Relaxed point defects in Cs2ZnH4 (Pnma)

Each is one defect in a periodic cell, named by the atoms that it adds and removes. Nearby atoms may have rearranged, and its site needn't be the most stable one. Unless it was free, the lattice is the bulk crystal's, which may come from another functional.

Ba in place of one Cs atom (BaCs15H32Zn8, charge +1), relaxed in r2SCAN:
56
Lattice="8.5993 -6.2916 0 8.5993 6.2916 0 0 0 11.0532" pbc="T T T"
H 5.967 1.568 0.584
H 14.806 1.568 0.878
Zn 10.558 -1.787 0.985
Cs 14.175 -1.636 1.023
Cs 5.575 -1.517 1.022
Zn 1.957 -1.357 0.987
H 8.905 -1.97 1.069
H 8.904 5.116 1.069
H 11.078 -3.189 1.728
H 2.48 0.043 1.731
H 11.09 -0.45 1.784
H 11.087 3.595 1.784
Ba 8.727 -4.72 2.014
Cs 8.701 1.572 2.031
Cs 4.493 1.57 3.457
Cs 12.966 1.571 3.468
H 7.149 -3.009 3.724
H 15.748 -0.138 3.722
H 7.048 -0.296 3.761
H 7.044 3.439 3.766
H 4.844 -1.73 4.361
H 13.441 -1.425 4.361
Zn 6.486 -1.661 4.497
Zn 15.083 -1.483 4.497
Cs 10 -1.516 4.56
Cs 9.996 4.666 4.558
H 10.172 -4.717 4.746
H 10.281 1.572 4.96
H 7.002 -1.666 6.069
H 6.997 4.806 6.069
Zn 2.154 1.575 6.333
H 3.804 1.575 6.405
Cs 7.289 1.569 6.53
Zn 10.84 1.567 6.519
Cs 7.212 -4.724 6.602
H 12.49 1.574 6.609
H 10.177 -3.371 7.097
H 1.578 0.228 7.097
H 10.26 0.222 7.282
H 10.262 2.918 7.277
Cs 4.232 -1.57 7.5
Cs 12.831 -1.58 7.503
Cs 8.473 -1.58 8.993
Cs 8.473 4.717 8.996
H 5.93 0.227 9.314
H 5.928 2.918 9.312
H 5.975 -3.381 9.576
H 14.577 0.229 9.574
Cs 2.983 1.572 9.839
H 8.173 1.568 10
Cs 11.519 1.572 10.027
Zn 6.521 1.575 10.074
Zn 6.594 -4.721 10.301
H 8.261 -4.72 10.299
H 11.143 -1.719 10.496
H 2.544 -1.425 10.498

Ba in place of one Cs atom (BaCs15H32Zn8, charge -1, atomic moments summing to 0.5 μB), relaxed in r2SCAN:
56
Lattice="8.5993 -6.2916 0 8.5993 6.2916 0 0 0 11.0532" pbc="T T T"
H 5.943 1.577 0.534
H 14.618 1.612 0.799
Zn 10.606 -1.76 0.99
Cs 14.204 -1.608 1.006
Cs 5.621 -1.527 1.014
Zn 2.017 -1.391 0.997
H 8.953 -1.799 1.074
H 8.966 4.954 1.104
H 11.107 -3.156 1.722
H 2.539 0.031 1.665
H 11.204 -0.423 1.77
H 11.227 3.583 1.794
Ba 8.568 -4.76 1.969
Cs 8.687 1.59 2.022
Cs 4.394 1.582 3.41
Cs 12.988 1.576 3.444
H 7.099 -2.971 3.731
H 7.014 -0.224 3.811
H 15.706 -0.165 3.751
H 7.017 3.379 3.8
H 4.826 -1.679 4.429
H 13.429 -1.468 4.421
Zn 6.476 -1.626 4.512
Cs 9.996 -1.555 4.501
Zn 15.078 -1.517 4.512
Cs 10.011 4.682 4.529
H 10.128 -4.729 4.839
H 10.238 1.572 4.96
H 7.02 -1.648 6.083
H 7.022 4.776 6.085
Zn 2.151 1.562 6.389
H 3.806 1.57 6.419
Cs 7.314 1.569 6.516
Zn 10.835 1.558 6.516
Cs 7.223 -4.727 6.578
H 12.484 1.571 6.569
H 10.203 -3.375 7.163
H 1.61 0.204 7.164
H 10.266 0.199 7.274
H 10.26 2.911 7.289
Cs 4.213 -1.585 7.548
Cs 12.814 -1.578 7.53
Cs 8.487 -1.645 9.048
Cs 8.483 4.793 9.062
H 5.964 0.226 9.266
H 5.964 2.913 9.251
H 5.925 -3.397 9.439
H 14.508 0.251 9.478
Cs 3.013 1.572 9.914
Zn 6.533 1.574 10.037
H 8.18 1.571 10.012
Cs 11.548 1.568 10.089
Zn 6.541 -4.711 10.273
H 8.204 -4.704 10.259
H 11.18 -1.68 10.477
H 2.574 -1.485 10.479

Ba in place of one Cs atom (BaCs15H32Zn8, atomic moments summing to 0.2 μB), relaxed in r2SCAN:
56
Lattice="8.5993 -6.2916 0 8.5993 6.2916 0 0 0 11.0532" pbc="T T T"
H 5.952 1.57 0.544
H 14.713 1.566 0.858
H 8.907 -1.955 1.031
Zn 10.561 -1.817 0.984
Cs 14.142 -1.619 1.03
Cs 5.549 -1.537 1.028
Zn 1.971 -1.336 0.98
H 8.917 5.104 1.033
H 11.079 -3.163 1.809
H 11.081 -0.448 1.763
H 2.488 0.025 1.782
H 11.088 3.597 1.776
Ba 8.719 -4.714 1.982
Cs 8.688 1.575 2.032
Cs 4.458 1.571 3.435
Cs 13 1.575 3.454
H 7.133 -2.965 3.701
H 15.729 -0.177 3.708
H 7.018 -0.23 3.786
H 7.012 3.381 3.78
H 4.838 -1.701 4.392
H 13.432 -1.451 4.388
Zn 6.485 -1.629 4.487
Cs 9.986 -1.55 4.541
Zn 15.079 -1.516 4.49
Cs 9.979 4.701 4.542
H 10.125 -4.721 4.792
H 10.269 1.579 4.937
H 7.025 -1.656 6.058
H 7.016 4.792 6.062
Zn 2.154 1.572 6.346
H 3.805 1.575 6.396
Cs 7.3 1.57 6.511
Zn 10.838 1.568 6.495
Cs 7.23 -4.723 6.559
H 12.488 1.572 6.585
H 10.197 -3.371 7.126
H 1.601 0.221 7.127
H 10.263 0.216 7.258
H 10.266 2.92 7.265
Cs 4.242 -1.574 7.511
Cs 12.84 -1.58 7.511
Cs 8.502 -1.625 9.024
Cs 8.504 4.762 9.029
H 5.963 0.217 9.28
H 5.963 2.918 9.271
H 5.898 -3.386 9.558
H 14.503 0.229 9.561
Cs 3.021 1.571 9.81
Zn 6.533 1.571 10.043
H 8.183 1.566 10.007
Cs 11.492 1.569 10.032
Zn 6.528 -4.722 10.293
H 8.195 -4.721 10.253
H 11.193 -1.734 10.503
H 2.599 -1.421 10.499
